Relaxed point defects in SrAl4O7 (C2/c)

Each is one defect in a periodic cell, named by the atoms that it adds and removes. Nearby atoms may have rearranged, and its site needn't be the most stable one. Unless it was free, the lattice is the bulk crystal's, which may come from another functional.

Co in place of one Al atom (Al31CoO56Sr8, atomic moments summing to 3.8 μB), relaxed in r2SCAN:
96
Lattice="-1.5625 9.0297 5.3248 -1.5625 -9.0297 5.3248 11.4963 0 5.3642" pbc="T T T"
Sr -0.278 1.694 1.263
Al 1.83 -0.831 1.545
O 3.508 -0.557 2.12
O 0.801 -0.363 2.875
O 0.734 2.3 3.51
Al 3.868 -0.565 3.899
Sr -1.092 -1.715 3.95
O 5.414 0.228 3.976
Co 0.251 3.939 4.004
Al 0.331 -5.048 4.117
Al 6.975 -0.536 4.067
Al 1.071 0.742 4.207
O 3.596 -2.181 4.425
O 2.735 0.501 4.79
O 3.382 -4.848 5.132
O 10.106 -0.347 5.091
O 3.371 4.203 5.13
O 0.017 0.333 5.527
O 7.386 -0.439 5.821
O 0.683 -5.049 5.896
O 0.638 3.871 5.96
O -0.19 -2.332 6.195
O -0.141 6.646 6.229
O 6.31 2.194 6.261
Al 9.042 -0.754 6.42
Al 2.343 3.689 6.447
Al 2.363 -5.32 6.468
O 4.644 -0.244 6.644
Al 3.083 0.522 6.57
Sr -1.833 1.743 6.627
Sr 4.478 -2.812 6.712
Al 6.196 0.541 6.732
Sr 4.458 6.214 6.703
Al -0.445 -3.945 6.754
Al -0.441 5.033 6.769
Al 6.634 -5.283 6.939
Al 0.251 -0.794 6.859
Al 6.631 3.753 6.936
O 2.776 -6.88 7.096
O 9.357 -2.312 7.102
O 2.822 2.145 7.081
O 1.933 -0.549 7.443
O 8.295 -4.952 7.539
O 8.295 4.082 7.536
O 9.325 0.371 7.748
O 2.625 -4.209 7.803
O 2.597 4.807 7.789
O -0.762 -0.299 8.19
O 5.589 -4.878 8.283
O 5.584 4.158 8.277
O -0.067 -3.868 8.505
O 6.606 0.452 8.488
O -0.105 5.063 8.561
O 5.543 -2.193 8.923
O -0.967 2.359 8.922
O 5.509 6.84 8.921
Al 1.589 -3.704 9.124
Al 8.266 0.771 9.084
Al 1.584 5.298 9.121
Al 2.29 -0.542 9.224
Al 8.7 -5.058 9.286
Sr -2.616 -1.683 9.287
O 3.853 0.224 9.294
Al 8.646 3.984 9.29
Sr 3.687 -6.221 9.371
O 10.256 -4.293 9.449
Al 5.417 -0.54 9.392
Sr 3.7 2.798 9.359
Al -0.524 0.804 9.536
O 10.183 4.823 9.457
Al 5.861 -3.75 9.605
Al 5.828 5.286 9.605
O 8.582 -6.705 9.769
O 2.04 -2.156 9.761
O 8.613 2.332 9.756
O 1.157 0.542 10.105
O 7.526 -4.067 10.207
O 7.484 4.966 10.209
O 8.542 -0.347 10.413
O 4.801 -4.153 10.936
O -1.539 0.295 10.864
O 4.783 4.872 10.941
O 5.822 -0.446 11.148
O 4.751 2.191 11.581
Al 7.485 -0.754 11.748
Al 1.505 0.537 11.888
Al 7.925 -3.963 11.956
O 3.069 -0.224 11.962
Al 7.91 5.069 11.952
O 9.484 -4.735 12.143
Al 4.631 0.539 12.053
O 9.467 4.31 12.084
O 7.823 -2.312 12.429
O 7.762 0.37 13.074
O 5.041 0.442 13.808
Al 6.699 0.768 14.405

Co in place of one Al atom (Al31CoO56Sr8, charge +2, atomic moments summing to 3.9 μB), loosely relaxed in r2SCAN:
96
Lattice="-1.5625 9.0297 5.3248 -1.5625 -9.0297 5.3248 11.4963 0 5.3642" pbc="T T T"
Al 1.761 -0.789 1.544
O 3.391 -0.469 2.182
O 0.676 -0.396 2.93
O 0.59 2.357 3.547
Al 3.785 -0.572 3.934
O -1.153 -4.322 3.994
O -1.148 4.724 3.957
Al 0.438 -5.068 4.086
Al 6.924 -0.557 4.136
O 5.339 0.194 4.095
Al 0.428 4.03 4.102
Co 0.937 0.775 4.25
O 3.594 -2.189 4.452
O 2.634 0.464 4.873
O 3.53 -4.875 5.102
O 3.504 4.155 5.085
O 9.982 -0.308 5.157
O -0.138 0.385 5.603
O 0.811 -4.987 5.842
O 0.799 4.031 5.847
O 7.284 -0.523 5.905
O -0.224 -2.318 6.213
O 6.365 2.168 6.241
O -0.204 6.692 6.241
Al 2.48 -5.294 6.435
Al 2.48 3.747 6.438
Al 8.954 -0.795 6.482
O -1.923 -4.714 6.582
Sr 11.031 1.722 6.645
Al -0.347 -3.961 6.728
Sr 4.637 -2.847 6.656
O 4.571 -0.204 6.666
Al 2.992 0.553 6.67
O -1.934 4.319 6.7
Sr 4.635 6.221 6.661
Al 6.165 0.554 6.78
Al -0.351 5.058 6.769
Al 6.751 -5.318 6.886
Al 0.128 -0.804 6.948
Al 6.748 3.726 6.884
O 2.812 -6.853 7.11
O 9.336 -2.356 7.118
O 2.829 2.192 7.107
O 8.433 3.981 7.45
O 8.437 -5.052 7.458
O 1.791 -0.476 7.488
O 2.744 -4.166 7.755
O 9.233 0.306 7.83
O 2.739 4.875 7.758
O 5.724 -4.846 8.218
O -0.923 -0.351 8.249
O 5.729 4.187 8.221
O 0.025 -4.032 8.49
O 6.505 0.513 8.549
O 0.028 4.993 8.52
O 5.569 -2.165 8.894
O -1.003 2.327 8.903
O 5.578 6.863 8.914
Al 1.704 -3.742 9.089
Al 8.179 0.799 9.139
Al 1.7 5.28 9.103
Al 8.754 -5.066 9.232
O 3.776 0.198 9.219
Al 8.779 3.968 9.217
Sr 3.848 -6.21 9.325
Al 2.19 -0.554 9.255
Sr 3.857 2.829 9.319
Sr 10.189 -1.753 9.384
Al 5.357 -0.549 9.428
Al 5.959 -3.719 9.545
Al -0.639 0.778 9.571
Al 5.975 5.305 9.551
O 8.536 -6.682 9.766
O 2.034 -2.184 9.763
O 8.592 2.352 9.777
O 7.645 -3.975 10.113
O 1.034 0.474 10.149
O 7.661 5.037 10.12
O 8.413 -0.312 10.483
O 4.933 -4.189 10.876
O -1.676 0.362 10.922
O 4.95 4.831 10.881
O 5.68 -0.518 11.198
O 4.791 2.155 11.566
Al 7.356 -0.797 11.79
Al 7.984 -3.965 11.888
Al 1.427 0.554 11.905
Al 7.988 5.062 11.888
O 2.991 -0.196 12.008
Al 4.564 0.545 12.12
Sr 9.392 1.748 12.094
O 7.76 -2.351 12.429
O 7.596 0.314 13.128
O 4.904 0.524 13.89
Al 6.577 0.787 14.46
Sr 8.678 -1.717 14.692

Co in place of one Al atom (Al31CoO56Sr8, charge -2, atomic moments summing to 2.1 μB), loosely relaxed in r2SCAN:
96
Lattice="-1.5625 9.0297 5.3248 -1.5625 -9.0297 5.3248 11.4963 0 5.3642" pbc="T T T"
Sr -0.124 1.779 1.265
Al 1.928 -0.877 1.502
O 0.927 -0.401 2.837
O 1.332 -3.839 3.236
O 1.052 2.291 3.307
Sr -0.931 -1.74 3.862
Al 3.955 -0.583 3.859
O 5.5 0.225 3.949
Co -0.032 3.675 3.924
Al 7.064 -0.543 4.023
Al 0.239 -4.973 4.051
Al 1.208 0.793 4.107
O 3.61 -2.182 4.391
O 2.873 0.524 4.746
O 10.235 -0.385 5.041
O 3.264 -4.781 5.174
O 3.213 4.28 5.191
O 0.19 0.332 5.45
O 7.498 -0.384 5.761
O 0.565 -5.033 5.906
O -0.16 -2.305 6.117
O 0.488 3.633 6.164
O -0.023 6.603 6.199
O 6.325 2.21 6.287
Al 9.152 -0.726 6.374
Al -0.622 4.976 6.433
Al 2.233 -5.322 6.484
Al 3.162 0.517 6.531
Sr -1.575 1.829 6.526
Al 2.2 3.647 6.485
O 4.723 -0.261 6.614
Sr 4.338 -2.826 6.731
Al 6.276 0.532 6.689
Al -0.496 -3.872 6.82
Al 0.348 -0.793 6.787
Sr 4.341 6.173 6.752
Al 6.524 -5.261 6.975
Al 6.609 3.764 7.009
O 2.765 -6.882 7.063
O 9.363 -2.297 7.068
O 2.874 2.127 7.059
O 2.047 -0.609 7.396
O 2.06 8.431 7.396
O 8.149 -4.887 7.611
O 8.257 4.167 7.644
O 9.418 0.406 7.704
O 2.476 -4.253 7.863
O 2.524 4.74 7.85
O -0.622 -0.206 8.113
O 5.44 -4.896 8.309
O 5.502 4.133 8.313
O 6.698 0.368 8.427
O -0.187 -3.513 8.523
O 5.482 -2.219 8.939
O 5.52 6.812 8.935
O -0.955 2.408 8.968
Al 8.343 0.752 9.054
Al 1.448 5.319 9.103
Al 1.429 -3.641 9.16
Sr -2.348 -1.785 9.2
Al 2.363 -0.544 9.194
Al 8.617 -5.055 9.333
O 3.919 0.24 9.263
Sr 3.48 -6.21 9.437
Al 5.475 -0.544 9.353
Sr 3.581 2.829 9.373
Al 8.732 3.973 9.399
O 10.139 -4.255 9.501
Al -0.446 0.853 9.5
Al 5.752 -3.779 9.639
Al 5.792 5.251 9.645
O 8.584 -6.722 9.764
O 2.099 -2.137 9.778
O 8.46 2.305 9.801
O 10.113 4.954 9.919
O 1.257 0.593 10.055
O 7.397 -4.125 10.262
O 8.649 -0.406 10.343
O 7.406 4.87 10.281
O -1.413 0.252 10.82
O 4.715 -4.154 10.999
O 4.687 4.89 10.966
O 5.923 -0.377 11.091
O 4.696 2.213 11.593
Al 7.594 -0.696 11.707
O 3.136 -0.22 11.942
Al 1.573 0.551 11.851
Al 7.859 -3.923 11.984
Al 4.701 0.543 12.018
Al 7.825 5.05 12.01
O 9.42 -4.649 12.171
O 9.339 4.253 12.31
O 7.825 -2.26 12.42
O 7.882 0.441 13.011
O 5.16 0.383 13.752
Al 6.823 0.74 14.369

Co in place of one Al atom (Al31CoO56Sr8, charge -4, atomic moments summing to 2 μB), loosely relaxed in r2SCAN:
96
Lattice="-1.5625 9.0297 5.3248 -1.5625 -9.0297 5.3248 11.4963 0 5.3642" pbc="T T T"
Sr -0.26 1.747 1.395
Al 1.886 -0.772 1.491
O 0.907 -0.258 2.823
Co 0.804 3.45 3.785
Al 3.897 -0.567 3.858
O 5.46 0.217 3.941
O -0.447 1.958 3.852
Sr -0.925 -1.624 3.956
Al 7.024 -0.539 4.04
Al 0.337 -5.035 4.065
Al 1.09 1.024 4.135
O 3.681 -2.2 4.375
O 2.815 0.453 4.781
O 10.165 -0.407 5.05
O 3.308 -4.79 5.21
O 3.364 4.337 5.298
O 0.306 0.145 5.525
O 0.651 -5.052 5.829
O 7.419 -0.442 5.787
O -0.18 -2.463 6.2
Sr -1.372 1.886 6.209
O 0.613 3.761 6.167
O -0.049 6.668 6.215
O 6.191 2.165 6.286
Al 9.091 -0.762 6.383
Al 2.271 -5.34 6.526
Al 3.109 0.456 6.53
Al 2.307 3.6 6.486
O 4.685 -0.308 6.665
Al 6.222 0.501 6.732
Al -0.391 5.051 6.731
Sr 4.392 -2.844 6.788
Sr 4.356 6.185 6.769
Al -0.498 -4.076 6.876
Al 0.367 -0.949 6.853
O 2.957 -6.86 7.026
Al 6.494 3.733 6.974
Al 6.618 -5.244 7.062
O 9.403 -2.279 7.149
O 2.882 2.067 7.119
O 2.036 8.455 7.379
O 2.063 -0.692 7.457
O 9.267 0.425 7.643
O 8.102 4.055 7.555
O 8.229 -4.882 7.718
O 2.525 -4.227 7.871
O 2.592 4.686 7.889
O -0.621 -0.328 8.149
O 5.483 -4.875 8.347
O 5.475 4.136 8.356
O 6.662 0.398 8.469
O -0.19 -3.638 8.592
O -0.126 5.143 8.552
O -0.849 2.397 8.834
O 9.999 4.946 8.815
O 5.51 6.818 8.95
O 5.48 -2.208 9.004
Al 8.328 0.856 9.049
O 10.29 -4.274 9.141
Al 1.558 5.289 9.144
Al 1.459 -3.707 9.193
Sr -2.441 -1.793 9.193
Al 2.358 -0.576 9.231
O 3.906 0.228 9.329
Al 8.603 4.047 9.328
Sr 3.456 -6.226 9.422
Al 5.471 -0.535 9.408
Al -0.463 0.825 9.448
Sr 3.618 2.793 9.446
Al 8.733 -4.973 9.624
Al 5.787 -3.779 9.707
Al 5.788 5.266 9.684
O 8.61 -6.704 9.829
O 2.066 -2.165 9.804
O 8.331 2.408 9.805
O 1.233 0.558 10.066
O 7.411 4.981 10.326
O 7.39 -4.065 10.371
O 8.683 -0.256 10.369
O -1.465 0.309 10.778
O 4.638 -4.171 10.977
O 4.724 4.888 11.028
O 5.941 -0.342 11.131
O 9.433 -4.706 11.647
Al 7.63 -0.632 11.72
O 4.766 2.232 11.656
O 9.507 4.398 11.809
Al 1.595 0.543 11.853
O 3.16 -0.226 11.958
Al 4.718 0.562 12.067
Al 7.911 5.052 12.122
Al 7.933 -3.951 12.3
O 7.866 -2.205 12.347
O 7.871 0.456 13.066
O 5.136 0.412 13.809
Al 6.819 0.781 14.413

Co in place of one Al atom (Al31CoO56Sr8, charge -3, atomic moments summing to 1.4 μB), loosely relaxed in r2SCAN:
96
Lattice="-1.5625 9.0297 5.3248 -1.5625 -9.0297 5.3248 11.4963 0 5.3642" pbc="T T T"
Sr -0.279 1.725 1.359
Al 1.889 -0.788 1.504
O 3.591 -0.576 2.078
O 0.91 -0.264 2.835
O -0.35 1.982 3.839
Co 0.712 3.474 3.753
Al 3.89 -0.554 3.876
O 5.455 0.221 3.95
Sr -0.942 -1.659 3.977
Al 7.022 -0.538 4.04
Al 0.344 -5.045 4.084
Al 1.066 0.942 4.172
O 3.632 -2.174 4.41
O 2.801 0.518 4.771
O 10.155 -0.389 5.052
O 3.328 -4.801 5.193
O 3.366 4.276 5.267
O 0.259 0.134 5.547
O 7.415 -0.442 5.789
O 0.652 -5.094 5.861
O -0.169 -2.471 6.241
O 0.619 3.746 6.191
O -0.047 6.662 6.218
Sr -1.412 1.89 6.255
O 6.198 2.172 6.275
Al 9.085 -0.758 6.388
Al 2.302 -5.336 6.506
Al 3.103 0.476 6.54
Al 2.313 3.624 6.511
O 4.672 -0.295 6.644
Al 6.214 0.507 6.719
Al -0.385 5.044 6.744
Sr 4.399 -2.843 6.779
Sr 4.376 6.191 6.758
Al -0.509 -4.085 6.858
Al 0.352 -0.949 6.882
Al 6.633 -5.24 7.048
Al 6.513 3.737 6.963
O 2.866 -6.88 7.059
O 9.413 -2.276 7.148
O 2.869 2.081 7.129
O 2.052 -0.675 7.455
O 8.123 4.052 7.54
O 8.242 -4.876 7.704
O 9.278 0.424 7.66
O 2.547 -4.252 7.869
O 2.609 4.735 7.883
O -0.627 -0.352 8.192
O 5.501 -4.862 8.336
O 5.484 4.147 8.334
O 6.643 0.405 8.46
O -0.132 -3.803 8.582
O -0.123 5.141 8.571
O -0.851 2.388 8.844
O 10.02 4.954 8.803
O 5.504 6.823 8.939
O 5.476 -2.204 8.989
Al 8.303 0.85 9.045
Al 1.564 5.305 9.147
O 10.305 -4.271 9.151
Al 1.506 -3.722 9.194
Sr -2.514 -1.764 9.208
Al 2.35 -0.569 9.234
O 3.897 0.231 9.326
Al 8.624 4.053 9.315
Sr 3.554 -6.215 9.407
Al 5.46 -0.535 9.404
Sr 3.641 2.803 9.436
Al -0.469 0.821 9.474
Al 8.74 -4.97 9.603
Al 5.804 -3.766 9.698
Al 5.8 5.272 9.668
O 8.607 -6.697 9.825
O 2.044 -2.165 9.795
O 8.384 2.404 9.789
O 1.229 0.559 10.081
O 7.423 4.983 10.308
O 7.408 -4.044 10.352
O 8.668 -0.264 10.361
O -1.462 0.326 10.82
O 4.65 -4.171 10.962
O 4.737 4.891 11.014
O 5.93 -0.337 11.124
O 9.431 -4.718 11.634
Al 7.616 -0.628 11.718
O 4.749 2.236 11.652
O 9.515 4.4 11.803
Al 1.581 0.536 11.864
O 3.15 -0.219 11.962
Al 4.71 0.566 12.063
Al 7.918 5.057 12.098
Al 7.935 -3.942 12.269
O 7.857 -2.199 12.347
O 7.864 0.469 13.059
O 5.124 0.421 13.806
Al 6.805 0.793 14.404

Co in place of one Al atom (Al31CoO56Sr8, charge -1, atomic moments summing to 2.9 μB), loosely relaxed in r2SCAN:
96
Lattice="-1.5625 9.0297 5.3248 -1.5625 -9.0297 5.3248 11.4963 0 5.3642" pbc="T T T"
Sr -0.217 1.737 1.286
Al 1.865 -0.868 1.538
O 3.555 -0.59 2.104
O 0.859 -0.44 2.89
O 0.812 2.256 3.41
Sr -1.055 -1.719 3.925
Al 3.893 -0.575 3.889
O 5.44 0.223 3.971
Al 0.299 -5.039 4.125
Al 7.004 -0.538 4.051
Co 0.276 3.935 4.073
Al 1.109 0.753 4.163
O 3.601 -2.185 4.428
O 2.781 0.503 4.78
O 10.146 -0.369 5.056
O 3.34 -4.832 5.163
O 3.303 4.234 5.162
O 0.076 0.323 5.506
O 7.424 -0.415 5.798
O 0.641 -5.048 5.912
O 0.588 3.757 6.091
O -0.175 -2.329 6.162
O -0.084 6.602 6.228
O 6.289 2.198 6.26
Al 9.085 -0.743 6.394
Al 2.314 -5.328 6.488
Al 2.302 3.663 6.485
O 4.673 -0.26 6.643
Al 3.113 0.515 6.557
Sr -1.728 1.776 6.578
Sr 4.428 -2.82 6.734
Al 6.22 0.537 6.714
Sr 4.411 6.203 6.726
Al -0.475 -3.922 6.784
Al 0.284 -0.802 6.836
Al -0.465 5.001 6.766
Al 6.595 3.757 6.948
Al 6.597 -5.269 6.962
O 2.77 -6.89 7.088
O 9.36 -2.304 7.084
O 2.868 2.131 7.091
O 1.975 -0.576 7.428
O 8.243 4.101 7.547
O 8.241 -4.92 7.576
O 9.358 0.384 7.72
O 2.586 -4.235 7.836
O 2.58 4.782 7.83
O -0.716 -0.283 8.169
O 5.531 -4.881 8.297
O 5.532 4.151 8.284
O -0.102 -3.747 8.503
O 6.638 0.437 8.464
O -0.142 5.087 8.583
O 5.518 -2.197 8.931
O -0.968 2.364 8.948
O 5.503 6.829 8.929
Al 1.532 -3.685 9.134
Al 8.3 0.78 9.06
Al 1.547 5.299 9.136
Al 2.316 -0.545 9.213
Al 8.67 -5.045 9.325
Sr -2.551 -1.75 9.261
O 3.874 0.232 9.289
Al 8.652 4.011 9.306
Sr 3.607 -6.218 9.395
O 10.228 -4.282 9.413
Al 5.438 -0.534 9.375
Sr 3.655 2.806 9.377
O 10.113 4.902 9.434
Al -0.506 0.802 9.53
Al 5.819 -3.756 9.623
Al 5.795 5.27 9.62
O 8.605 2.339 9.743
O 8.577 -6.706 9.77
O 2.069 -2.153 9.768
O 1.189 0.55 10.09
O 7.47 -4.076 10.234
O 7.422 4.917 10.244
O 8.576 -0.347 10.381
O 4.741 -4.153 10.944
O -1.494 0.267 10.865
O 4.731 4.876 10.954
O 5.856 -0.405 11.121
O 4.729 2.205 11.593
Al 7.521 -0.716 11.726
Al 1.524 0.533 11.876
Al 7.896 -3.947 11.992
O 3.093 -0.221 11.957
Al 4.655 0.545 12.043
Al 7.883 5.06 11.974
O 9.459 -4.705 12.056
O 9.434 4.296 12.114
O 7.803 -2.278 12.407
O 7.8 0.423 13.037
O 5.081 0.421 13.788
Al 6.744 0.766 14.389

Co in place of one Al atom (Al31CoO56Sr8, charge +1, atomic moments summing to 4.7 μB), loosely relaxed in r2SCAN:
96
Lattice="-1.5625 9.0297 5.3248 -1.5625 -9.0297 5.3248 11.4963 0 5.3642" pbc="T T T"
Al 1.771 -0.796 1.543
O 3.398 -0.479 2.182
O 0.686 -0.395 2.922
O 0.586 2.359 3.562
Al 3.825 -0.567 3.938
O -1.167 -4.298 4.011
O 5.366 0.222 3.987
O -1.171 4.75 3.99
Al 0.403 -5.053 4.082
Al 6.924 -0.547 4.111
Al 0.401 4.04 4.086
Co 0.952 0.771 4.254
O 3.603 -2.192 4.437
O 2.657 0.462 4.867
O 3.502 -4.867 5.094
O 9.999 -0.311 5.134
O 3.495 4.155 5.085
O -0.116 0.36 5.611
O 0.791 -4.993 5.844
O 0.785 4.028 5.837
O 7.302 -0.497 5.875
O -0.224 -2.326 6.23
O -0.206 6.69 6.236
O 6.35 2.17 6.253
Al 2.462 -5.293 6.431
Al 2.462 3.735 6.429
Al 8.967 -0.784 6.462
Sr 11.046 1.732 6.632
O -1.943 -4.745 6.675
Al -0.381 -3.975 6.727
Sr 4.619 -2.82 6.672
O 4.591 -0.234 6.653
Al 3.032 0.529 6.672
O -1.946 4.3 6.66
Al -0.381 5.05 6.749
Sr 4.608 6.219 6.668
Al 6.149 0.542 6.769
Al 6.729 -5.307 6.902
Al 6.724 3.728 6.903
Al 0.157 -0.816 6.965
O 2.81 -6.848 7.105
O 9.347 -2.345 7.104
O 2.815 2.178 7.095
O 8.41 -5.028 7.474
O 1.819 -0.489 7.506
O 8.401 4.004 7.481
O 2.731 -4.165 7.753
O 9.252 0.321 7.805
O 2.717 4.862 7.751
O 5.704 -4.853 8.24
O 5.689 4.18 8.234
O -0.903 -0.34 8.253
O 0.015 -4.023 8.494
O 6.527 0.501 8.535
O 0.003 5.003 8.509
O 5.572 -2.17 8.914
O -1 2.336 8.909
O 5.558 6.856 8.917
Al 1.692 -3.741 9.089
Al 8.197 0.789 9.123
Al 1.678 5.282 9.091
Al 8.764 -5.053 9.242
Al 8.767 3.976 9.248
Sr 3.834 -6.221 9.328
Al 2.223 -0.542 9.287
O 3.789 0.223 9.273
Sr 3.817 2.813 9.333
Sr 10.22 -1.768 9.372
Al 5.356 -0.539 9.416
Al 5.948 -3.726 9.567
Al -0.622 0.789 9.578
Al 5.941 5.299 9.565
O 8.547 -6.682 9.754
O 2.035 -2.185 9.762
O 8.599 2.344 9.77
O 7.629 -4.002 10.146
O 7.619 5.021 10.139
O 1.041 0.48 10.163
O 8.455 -0.317 10.469
O 4.912 -4.184 10.895
O -1.665 0.361 10.922
O 4.912 4.842 10.898
O 5.723 -0.499 11.185
O 4.783 2.168 11.575
Al 7.39 -0.79 11.776
Al 7.989 -3.977 11.917
O 3.006 -0.221 11.95
Al 1.446 0.55 11.927
Al 7.987 5.057 11.903
Al 4.57 0.538 12.086
Sr 9.43 1.753 12.082
O 7.786 -2.344 12.423
O 7.634 0.324 13.115
O 4.934 0.499 13.854
Al 6.598 0.788 14.438
Sr 8.697 -1.707 14.684

N in place of one O atom (Al32NO55Sr8, charge +1), loosely relaxed in r2SCAN:
96
Lattice="-1.5625 9.0297 5.3248 -1.5625 -9.0297 5.3248 11.4963 0 5.3642" pbc="T T T"
Sr -0.381 1.66 1.355
Al 1.758 -0.819 1.559
O 3.422 -0.527 2.158
O 0.717 -0.415 2.907
O -0.991 4.509 3.419
O 0.752 2.265 3.55
Al 3.814 -0.57 3.928
O 5.368 0.202 4.015
Al 6.942 -0.53 4.098
Al 0.596 3.869 4.086
Al 0.369 -5.047 4.198
O -1.221 -4.327 4.179
Al 1.011 0.701 4.235
O 3.613 -2.202 4.437
O 2.657 0.431 4.848
O 3.407 -4.868 5.114
O 10.021 -0.325 5.112
O 3.494 4.164 5.136
O -0.074 0.327 5.55
O 0.753 3.977 5.848
O 7.32 -0.486 5.865
O 0.708 -4.993 5.964
O 6.279 2.167 6.232
O -0.163 6.66 6.181
O -0.236 -2.322 6.281
Al 8.986 -0.802 6.44
Al 2.414 -5.295 6.486
Al 2.449 3.706 6.453
Al 3.03 0.513 6.613
Sr 4.609 -2.804 6.664
O 4.592 -0.253 6.7
Sr -1.926 1.706 6.658
Sr 4.537 6.263 6.716
Al 6.142 0.533 6.756
Al -0.359 5.054 6.771
Al 6.753 -5.286 6.892
Al -0.404 -3.915 6.888
Al 0.178 -0.76 6.907
Al 6.6 3.733 6.87
O 2.766 -6.864 7.112
O 9.379 -2.373 7.064
O 2.811 2.152 7.102
O 8.259 4.024 7.442
O 8.456 -5.034 7.457
O 1.844 -0.504 7.5
O 2.758 -4.183 7.801
O 9.264 0.28 7.797
O 2.619 4.844 7.77
O 5.732 -4.839 8.231
O -0.879 -0.286 8.218
O 5.593 4.196 8.217
O 6.543 0.51 8.522
O -0.092 5.034 8.549
O 0.076 -3.977 8.61
O 5.554 -2.146 8.907
O -1.002 2.373 8.95
O 5.61 6.875 8.904
Al 1.757 -3.713 9.148
Al 8.213 0.748 9.11
Al 8.757 3.905 9.133
Al 1.609 5.291 9.119
Al 8.723 -5.055 9.236
Sr 3.822 -6.252 9.303
Al 2.241 -0.522 9.265
O 3.791 0.266 9.321
Sr 3.752 2.81 9.35
Sr 10.308 -1.724 9.369
Al 5.349 -0.507 9.402
Al 5.958 5.306 9.528
Al 5.906 -3.703 9.552
Al -0.604 0.804 9.572
O 8.666 2.31 9.724
O 8.524 -6.662 9.814
O 2.096 -2.155 9.792
O 7.674 4.997 10.046
O 7.6 -3.978 10.145
O 1.061 0.501 10.149
O 8.449 -0.336 10.471
O 4.857 -4.163 10.868
O -1.648 0.313 10.889
O 4.968 4.878 10.9
O 5.721 -0.435 11.17
O 4.765 2.205 11.566
Al 7.364 -0.723 11.786
O 9.589 4.323 11.808
Al 8.001 5.046 11.822
Al 7.798 -3.892 11.907
Al 1.432 0.541 11.918
O 3.004 -0.195 11.995
Al 4.56 0.573 12.078
O 7.616 -2.286 12.481
N 9.368 -4.646 12.567
O 7.666 0.39 13.118
O 4.949 0.532 13.848
Al 6.611 0.815 14.449
Sr 8.763 -1.627 14.647

N in place of one O atom (Al32NO55Sr8, charge -1), loosely relaxed in r2SCAN:
96
Lattice="-1.5625 9.0297 5.3248 -1.5625 -9.0297 5.3248 11.4963 0 5.3642" pbc="T T T"
Sr -0.146 1.838 1.258
Al 1.807 -0.798 1.546
O 3.489 -0.51 2.119
O 0.797 -0.312 2.882
O 0.585 2.363 3.62
Al 3.829 -0.535 3.901
Sr -1.077 -1.737 3.977
O 5.402 0.211 4.005
Al 6.972 -0.54 4.075
Al 0.342 3.995 4.12
Al 0.334 -5.123 4.17
Al 1.014 0.8 4.219
O 3.54 -2.152 4.42
O 2.701 0.544 4.794
O 10.094 -0.361 5.056
O 3.436 -4.809 5.172
O 3.408 4.207 5.16
O 0 0.295 5.544
O 7.385 -0.439 5.827
N 0.625 -5.269 5.947
O 0.696 3.985 5.899
O -0.185 -2.377 6.25
O 6.311 2.198 6.264
O -0.171 6.665 6.267
Al 9.065 -0.732 6.418
Al 2.343 -5.353 6.472
Al 2.37 3.719 6.476
Al 3.054 0.541 6.573
Sr -1.873 1.717 6.584
Sr 4.457 -2.836 6.698
O 4.62 -0.221 6.654
Al 6.186 0.542 6.725
Sr 4.491 6.216 6.703
Al -0.4 -4.033 6.766
Al -0.447 5.043 6.797
Al 6.65 -5.277 6.93
Al 0.235 -0.827 6.877
Al 6.647 3.756 6.94
O 2.965 -6.867 7.11
O 9.381 -2.297 7.1
O 2.786 2.159 7.106
O 1.92 -0.543 7.449
O 8.304 -4.954 7.519
O 8.293 4.096 7.544
O 9.326 0.399 7.734
O 2.655 -4.228 7.836
O 2.614 4.828 7.816
O -0.776 -0.349 8.211
O 5.612 -4.866 8.274
O 5.58 4.166 8.267
O 6.59 0.451 8.481
O -0.092 -3.948 8.587
O -0.096 5.011 8.559
O -0.975 2.325 8.784
O 5.51 -2.185 8.912
O 5.521 6.841 8.92
Al 1.598 -3.725 9.127
Al 8.26 0.779 9.064
Al 1.57 5.298 9.146
Al 2.268 -0.542 9.228
Al 8.712 -5.038 9.279
O 10.279 -4.297 9.275
Sr -2.639 -1.719 9.283
O 3.829 0.233 9.303
Al 8.714 3.997 9.304
Sr 3.728 -6.206 9.354
Al 5.394 -0.531 9.381
Sr 3.69 2.819 9.388
O 10.277 4.755 9.368
Al -0.544 0.813 9.512
Al 5.868 -3.734 9.594
Al 5.865 5.286 9.597
O 8.57 -6.687 9.763
O 2.019 -2.162 9.76
O 8.549 2.341 9.75
O 1.139 0.545 10.109
O 7.531 -4.031 10.187
O 7.52 4.99 10.198
O 8.518 -0.351 10.394
O -1.556 0.286 10.837
O 4.817 -4.154 10.93
O 4.807 4.872 10.926
O 5.798 -0.441 11.137
O 4.76 2.192 11.581
Al 7.461 -0.738 11.735
Al 1.521 0.547 11.885
Al 7.91 -3.937 11.956
O 3.069 -0.252 11.964
O 9.491 4.295 11.959
Al 7.939 5.075 11.962
O 9.46 -4.678 12.051
Al 4.619 0.542 12.056
O 7.754 -2.289 12.432
O 7.728 0.403 13.046
O 5.02 0.461 13.814
Al 6.691 0.784 14.403
